Relaxed structures from a DFT study of Al(Me-amd) adsorbed on Ni(111)

They can include metastable forms and reference structures, such as a clean host or a free molecule. Learned potentials proposed many of the starting structures, and made any amorphous part.

A slab (AlC4H9N2Ni64, net moment 38.5 μB), relaxed in rev-vdW-DF2 with the first 32 atoms held:
80
Lattice="9.8909 0 0 -4.9455 8.5658 0 0 0 25" pbc="T T F"
Ni 0 0 6
Ni 2.473 0 6
Ni 4.946 0 6
Ni 7.418 0 6
Ni -1.236 2.141 6
Ni 1.236 2.141 6
Ni 3.709 2.141 6
Ni 6.182 2.141 6
Ni -2.473 4.283 6
Ni 0 4.283 6
Ni 2.473 4.283 6
Ni 4.946 4.283 6
Ni -3.709 6.424 6
Ni -1.236 6.424 6
Ni 1.236 6.424 6
Ni 3.709 6.424 6
Ni 0 1.428 8.019
Ni 2.473 1.428 8.019
Ni 4.946 1.428 8.019
Ni 7.418 1.428 8.019
Ni -1.236 3.569 8.019
Ni 1.236 3.569 8.019
Ni 3.709 3.569 8.019
Ni 6.182 3.569 8.019
Ni -2.473 5.71 8.019
Ni 0 5.71 8.019
Ni 2.473 5.71 8.019
Ni 4.946 5.71 8.019
Ni -3.709 7.852 8.019
Ni -1.236 7.852 8.019
Ni 1.236 7.852 8.019
Ni 3.709 7.852 8.019
Ni 1.242 0.711 10.038
Ni 3.711 0.714 10.029
Ni 6.184 0.71 10.017
Ni 8.661 0.715 10.027
Ni 0.003 2.852 10.043
Ni 2.479 2.852 10.041
Ni 4.947 2.851 10.029
Ni 7.428 2.851 10.028
Ni -1.232 4.995 10.039
Ni 1.241 4.997 10.043
Ni 3.713 4.993 10.036
Ni 6.187 4.991 10.035
Ni -2.466 7.136 10.037
Ni 0.006 7.132 10.029
Ni 2.475 7.134 10.029
Ni 4.949 7.136 10.034
Ni 1.242 2.139 12.04
Ni 3.716 2.136 12.044
Ni 6.192 2.155 12.02
Ni -2.468 4.279 12.036
Ni 0.005 4.281 12.041
Ni 2.479 4.281 12.04
Ni 4.949 4.28 12.034
Ni -3.706 6.42 12.036
Ni -1.233 6.419 12.038
Ni 1.24 6.425 12.047
Ni 3.714 6.421 12.033
Ni -0.018 8.549 12.034
Ni -4.942 8.562 12.034
Ni -2.47 8.563 12.038
Ni 2.493 8.559 12.02
Ni -1.232 2.139 12.05
Al 6.121 0.68 13.93
H 4.634 3.434 15.101
H 2.991 6.696 15.078
N 5.712 1.714 15.505
N 1.933 8.422 15.503
C 5.163 2.972 15.947
C 2.819 7.368 15.932
C 6.464 0.89 16.245
H 5.944 3.679 16.278
H 3.803 7.749 16.256
H 4.437 2.843 16.77
H 2.387 6.767 16.752
C 6.82 1.131 17.676
H 7.598 1.909 17.734
H 7.204 0.222 18.154
H 5.948 1.498 18.234

A slab (AlC4H9N2Ni64, net moment 38.6 μB), relaxed in rev-vdW-DF2 with the first 32 atoms held:
80
Lattice="9.8909 0 0 -4.9455 8.5658 0 0 0 25" pbc="T T F"
Ni 0 0 6
Ni 2.473 0 6
Ni 4.946 0 6
Ni 7.418 0 6
Ni -1.236 2.141 6
Ni 1.236 2.141 6
Ni 3.709 2.141 6
Ni 6.182 2.141 6
Ni -2.473 4.283 6
Ni 0 4.283 6
Ni 2.473 4.283 6
Ni 4.946 4.283 6
Ni -3.709 6.424 6
Ni -1.236 6.424 6
Ni 1.236 6.424 6
Ni 3.709 6.424 6
Ni 0 1.428 8.019
Ni 2.473 1.428 8.019
Ni 4.946 1.428 8.019
Ni 7.418 1.428 8.019
Ni -1.236 3.569 8.019
Ni 1.236 3.569 8.019
Ni 3.709 3.569 8.019
Ni 6.182 3.569 8.019
Ni -2.473 5.71 8.019
Ni 0 5.71 8.019
Ni 2.473 5.71 8.019
Ni 4.946 5.71 8.019
Ni -3.709 7.852 8.019
Ni -1.236 7.852 8.019
Ni 1.236 7.852 8.019
Ni 3.709 7.852 8.019
Ni 1.243 0.708 10.031
Ni 3.711 0.71 10.043
Ni 6.188 0.71 10.043
Ni 8.655 0.71 10.028
Ni 0.005 2.85 10.035
Ni 2.478 2.853 10.037
Ni 4.95 2.855 10.042
Ni 7.423 2.852 10.037
Ni -1.232 4.994 10.036
Ni 1.244 4.995 10.036
Ni 3.717 4.994 10.031
Ni 6.186 4.99 10.027
Ni -2.464 7.139 10.027
Ni 0.005 7.135 10.038
Ni 2.476 7.14 10.028
Ni 4.952 7.134 10.017
Ni 0.001 0.01 12.022
Ni -1.231 2.137 12.035
Ni 1.242 2.138 12.035
Ni 3.712 2.14 12.041
Ni 6.186 2.14 12.04
Ni -2.466 4.278 12.036
Ni 0.007 4.278 12.035
Ni 2.479 4.279 12.036
Ni 4.952 4.284 12.043
Ni -3.679 6.409 12.025
Ni -1.229 6.421 12.036
Ni 1.243 6.421 12.036
Ni 3.697 6.418 12.028
Ni -2.47 8.56 12.047
Ni 0.004 8.564 12.04
Ni 2.478 8.563 12.05
Al 5.01 7.076 13.931
H 1.159 1.445 15.111
H 3.887 4.17 15.106
N 4.597 6.067 15.525
N -4.511 8.114 15.513
C 0.893 0.831 15.984
C 4.089 4.798 15.987
C 4.966 7.102 16.286
H 3.142 4.903 16.545
H 1.79 0.745 16.623
H 0.114 1.373 16.55
H 4.815 4.261 16.621
C 4.931 7.151 17.779
H 4.28 7.974 18.111
H 4.565 6.211 18.208
H -3.953 7.358 18.171

A slab (AlC4H9N2Ni64, net moment 38.5 μB), relaxed in rev-vdW-DF2 with the first 32 atoms held:
80
Lattice="9.8909 0 0 -4.9455 8.5658 0 0 0 25" pbc="T T F"
Ni 0 0 6
Ni 2.473 0 6
Ni 4.946 0 6
Ni 7.418 0 6
Ni -1.236 2.141 6
Ni 1.236 2.141 6
Ni 3.709 2.141 6
Ni 6.182 2.141 6
Ni -2.473 4.283 6
Ni 0 4.283 6
Ni 2.473 4.283 6
Ni 4.946 4.283 6
Ni -3.709 6.424 6
Ni -1.236 6.424 6
Ni 1.236 6.424 6
Ni 3.709 6.424 6
Ni 0 1.428 8.019
Ni 2.473 1.428 8.019
Ni 4.946 1.428 8.019
Ni 7.418 1.428 8.019
Ni -1.236 3.569 8.019
Ni 1.236 3.569 8.019
Ni 3.709 3.569 8.019
Ni 6.182 3.569 8.019
Ni -2.473 5.71 8.019
Ni 0 5.71 8.019
Ni 2.473 5.71 8.019
Ni 4.946 5.71 8.019
Ni -3.709 7.852 8.019
Ni -1.236 7.852 8.019
Ni 1.236 7.852 8.019
Ni 3.709 7.852 8.019
Ni 1.242 0.713 10.029
Ni 3.713 0.711 10.037
Ni 6.186 0.715 10.028
Ni 8.662 0.712 10.017
Ni 0.007 2.851 10.029
Ni 2.475 2.851 10.041
Ni 4.952 2.851 10.042
Ni 7.418 2.853 10.027
Ni -1.232 4.992 10.036
Ni 1.241 4.993 10.037
Ni 3.714 4.997 10.043
Ni 6.187 4.994 10.038
Ni -2.469 7.136 10.036
Ni 0.007 7.136 10.035
Ni 2.481 7.134 10.03
Ni 4.948 7.131 10.028
Ni 1.238 2.136 12.041
Ni 3.713 2.138 12.04
Ni 6.188 2.139 12.049
Ni -1.237 2.159 12.026
Ni -2.468 4.28 12.037
Ni 0.006 4.28 12.036
Ni 2.476 4.28 12.041
Ni 4.949 4.28 12.04
Ni -3.703 6.42 12.037
Ni -1.23 6.421 12.035
Ni 1.242 6.422 12.034
Ni -4.922 8.547 12.032
Ni -2.466 8.563 12.037
Ni 0.006 8.563 12.034
Ni 2.467 8.557 12.018
Ni 3.715 6.424 12.051
Al 8.729 0.733 13.933
H 1.298 2.64 15.112
H 1.178 7.547 15.099
N 7.775 0.162 15.509
N -0.342 1.448 15.526
C 0.706 2.328 15.985
C 1.667 8.009 15.97
C 8.601 0.88 16.279
H 5.874 0.106 16.455
H 0.309 3.242 16.461
H 1.39 1.829 16.693
H 1.929 7.203 16.678
C 8.45 1.031 17.758
H 7.54 1.612 17.979
H 8.327 0.046 18.23
H -0.58 1.543 18.203

A slab (AlC4H9N2Ni64, net moment 38.5 μB), relaxed in rev-vdW-DF2 with the first 32 atoms held:
80
Lattice="9.8909 0 0 -4.9455 8.5658 0 0 0 25" pbc="T T F"
Ni 0 0 6
Ni 2.473 0 6
Ni 4.946 0 6
Ni 7.418 0 6
Ni -1.236 2.141 6
Ni 1.236 2.141 6
Ni 3.709 2.141 6
Ni 6.182 2.141 6
Ni -2.473 4.283 6
Ni 0 4.283 6
Ni 2.473 4.283 6
Ni 4.946 4.283 6
Ni -3.709 6.424 6
Ni -1.236 6.424 6
Ni 1.236 6.424 6
Ni 3.709 6.424 6
Ni 0 1.428 8.019
Ni 2.473 1.428 8.019
Ni 4.946 1.428 8.019
Ni 7.418 1.428 8.019
Ni -1.236 3.569 8.019
Ni 1.236 3.569 8.019
Ni 3.709 3.569 8.019
Ni 6.182 3.569 8.019
Ni -2.473 5.71 8.019
Ni 0 5.71 8.019
Ni 2.473 5.71 8.019
Ni 4.946 5.71 8.019
Ni -3.709 7.852 8.019
Ni -1.236 7.852 8.019
Ni 1.236 7.852 8.019
Ni 3.709 7.852 8.019
Ni 1.244 0.712 10.037
Ni 3.716 0.71 10.033
Ni 6.184 0.709 10.027
Ni 8.659 0.712 10.034
Ni 0.007 2.853 10.037
Ni 2.478 2.854 10.033
Ni 4.947 2.851 10.018
Ni 7.425 2.857 10.026
Ni -1.233 4.994 10.043
Ni 1.243 4.993 10.041
Ni 3.71 4.993 10.026
Ni 6.192 4.994 10.026
Ni -2.467 7.137 10.039
Ni 0.005 7.139 10.043
Ni 2.477 7.135 10.035
Ni 4.951 7.133 10.035
Ni 4.95 0.001 12.049
Ni -1.231 2.139 12.033
Ni 1.24 2.139 12.039
Ni 6.203 2.135 12.014
Ni -2.469 4.28 12.049
Ni 0.005 4.281 12.04
Ni 2.481 4.279 12.045
Ni 4.956 4.3 12.011
Ni -3.703 6.422 12.035
Ni -1.231 6.422 12.041
Ni 1.243 6.423 12.04
Ni 3.713 6.423 12.032
Ni -4.941 8.563 12.035
Ni -2.468 8.562 12.04
Ni 2.479 8.563 12.032
Ni 3.696 2.127 12.051
Al 4.906 2.846 13.934
H 6.979 0.475 15.054
H 3.442 5.635 15.05
N 5.869 2.175 15.465
N 4.624 3.984 15.464
C 6.924 1.256 15.826
C 4.15 5.301 15.823
H 7.914 1.744 15.87
H 4.965 6.046 15.867
C 5.555 3.292 16.134
H 6.728 0.764 16.795
H 3.621 5.299 16.792
H 7.056 4.412 17.14
C 6.211 3.751 17.395
H 6.606 2.905 17.97
H 5.513 4.326 18.016

A slab (AlC4H9N2Ni64, net moment 38.6 μB), relaxed in rev-vdW-DF2 with the first 32 atoms held:
80
Lattice="9.8909 0 0 -4.9455 8.5658 0 0 0 25" pbc="T T F"
Ni 0 0 6
Ni 2.473 0 6
Ni 4.946 0 6
Ni 7.418 0 6
Ni -1.236 2.141 6
Ni 1.236 2.141 6
Ni 3.709 2.141 6
Ni 6.182 2.141 6
Ni -2.473 4.283 6
Ni 0 4.283 6
Ni 2.473 4.283 6
Ni 4.946 4.283 6
Ni -3.709 6.424 6
Ni -1.236 6.424 6
Ni 1.236 6.424 6
Ni 3.709 6.424 6
Ni 0 1.428 8.019
Ni 2.473 1.428 8.019
Ni 4.946 1.428 8.019
Ni 7.418 1.428 8.019
Ni -1.236 3.569 8.019
Ni 1.236 3.569 8.019
Ni 3.709 3.569 8.019
Ni 6.182 3.569 8.019
Ni -2.473 5.71 8.019
Ni 0 5.71 8.019
Ni 2.473 5.71 8.019
Ni 4.946 5.71 8.019
Ni -3.709 7.852 8.019
Ni -1.236 7.852 8.019
Ni 1.236 7.852 8.019
Ni 3.709 7.852 8.019
Ni 1.237 0.707 10.017
Ni 3.718 0.705 10.017
Ni 6.184 0.711 10.034
Ni 8.663 0.71 10.034
Ni 0.003 2.847 10.023
Ni 2.479 2.845 10.031
Ni 4.953 2.847 10.023
Ni -1.243 4.992 10.047
Ni 1.239 4.996 10.015
Ni 3.717 4.997 10.015
Ni 6.2 4.993 10.048
Ni -0.014 7.129 10.049
Ni 2.478 7.144 10.012
Ni 7.424 2.872 10.059
Ni -2.467 7.125 10.074
Ni 4.971 7.13 10.051
Ni 0.004 0.014 12.038
Ni 4.951 0.013 12.038
Ni 7.423 0.005 12.03
Ni 2.477 0.078 12.013
Ni -1.235 2.142 12.033
Ni 1.237 2.145 12.035
Ni 3.722 2.144 12.036
Ni 6.193 2.142 12.032
Ni 0.036 4.247 11.989
Ni 4.922 4.248 11.987
Ni 2.479 4.277 12.011
Ni 1.274 6.43 11.997
Ni 3.683 6.432 11.997
Ni -1.166 6.379 12.118
Ni 6.124 6.38 12.121
Ni -2.465 4.295 12.231
Al -2.466 7.576 14.002
C -2.457 5.078 14.099
N -1.324 5.99 14.075
N 6.296 5.984 14.077
H 0.334 4.692 14.447
H 4.647 4.673 14.444
H 0.628 6.434 14.669
H 4.338 6.412 14.666
C -0.114 5.636 14.814
C 5.087 5.62 14.812
H -1.565 3.337 15.007
H 6.554 3.331 15.008
C 7.438 3.971 15.128
H -0.327 5.532 15.893
H 5.297 5.517 15.892
H -2.454 4.392 16.153
